Relaxed structures from a DFT study of gaseous InBr3(C2H4); name: tribromo(ethylene)indium

They can include metastable forms and fragments. An ion may have rearranged or come apart. Learned potentials proposed many of the starting structures.

The neutral form of InBr3(C2H4) (3 Br, 2 C, 4 H and 1 In atoms, singlet), relaxed in ωB97X-D3(BJ):
10
pbc="F F F"
In -0.699 1.313 0.197
Br -2.738 0.552 -0.915
Br -0.682 1.428 2.636
Br 0.806 2.797 -1.023
C 0.327 -1.218 0.447
C 0.775 -0.799 -0.742
H -0.658 -1.662 0.555
H 0.937 -1.147 1.342
H 1.766 -0.373 -0.859
H 0.167 -0.891 -1.638

The cation of InBr3(C2H4) (3 Br, 2 C, 4 H and 1 In atoms, charge +1, doublet), relaxed in ωB97X-D3(BJ):
10
pbc="F F F"
In -0.502 1.212 -0.012
Br -2.854 0.677 -0.746
Br -1.998 1.074 2.015
Br 1.065 2.863 -0.711
C 0.56 -1.009 -0.748
C 0.838 -0.888 0.568
H 1.227 -0.598 -1.503
H -0.294 -1.586 -1.091
H 0.217 -1.364 1.322
H 1.74 -0.381 0.907

The anion of InBr3(C2H4) (3 Br, 2 C, 4 H and 1 In atoms, charge -1, doublet), relaxed in ωB97X-D3(BJ):
10
pbc="F F F"
In 0.714 0.956 -0.541
Br -0.741 1.6 -2.506
Br 1.631 3.098 0.462
Br 2.671 -0.382 -1.416
C -0.898 -1.436 0.283
C -0.429 -0.22 0.929
H -0.221 -2.273 0.15
H -1.772 -1.407 -0.358
H -1.227 0.453 1.251
H 0.272 -0.389 1.748

The neutral form of InBr2(C2H4) (2 Br, 2 C, 4 H and 1 In atoms, doublet), relaxed in ωB97X-D3(BJ):
9
pbc="F F F"
In -1.158 0.915 -1.29
Br -0.738 2.939 0.102
Br 0.482 0.426 -3.098
C -0.362 -0.846 0.981
C 0.828 -0.579 0.439
H -0.886 -1.773 0.769
H -0.829 -0.159 1.68
H 1.307 -1.265 -0.251
H 1.357 0.341 0.667

The cation of InBr2(C2H4) (2 Br, 2 C, 4 H and 1 In atoms, charge +1, singlet), relaxed in ωB97X-D3(BJ):
9
pbc="F F F"
In 1.468 0.351 -0.337
Br 2.776 -1.157 0.933
Br 1.343 2.144 -1.877
C -0.898 0.233 0.711
C -0.912 -0.667 -0.296
H -1.225 1.258 0.552
H -0.637 -0.063 1.724
H -1.251 -0.39 -1.292
H -0.663 -1.71 -0.119

The anion of InBr2(C2H4) (2 Br, 2 C, 4 H and 1 In atoms, charge -1, singlet), relaxed in ωB97X-D3(BJ):
9
pbc="F F F"
In -1.483 0.918 -1.491
Br -0.637 2.821 0.242
Br 0.778 0.695 -2.947
C -0.329 -0.854 1.052
C 0.788 -0.635 0.367
H -0.782 -1.84 1.105
H -0.834 -0.041 1.563
H 1.289 -1.426 -0.181
H 1.21 0.361 0.29
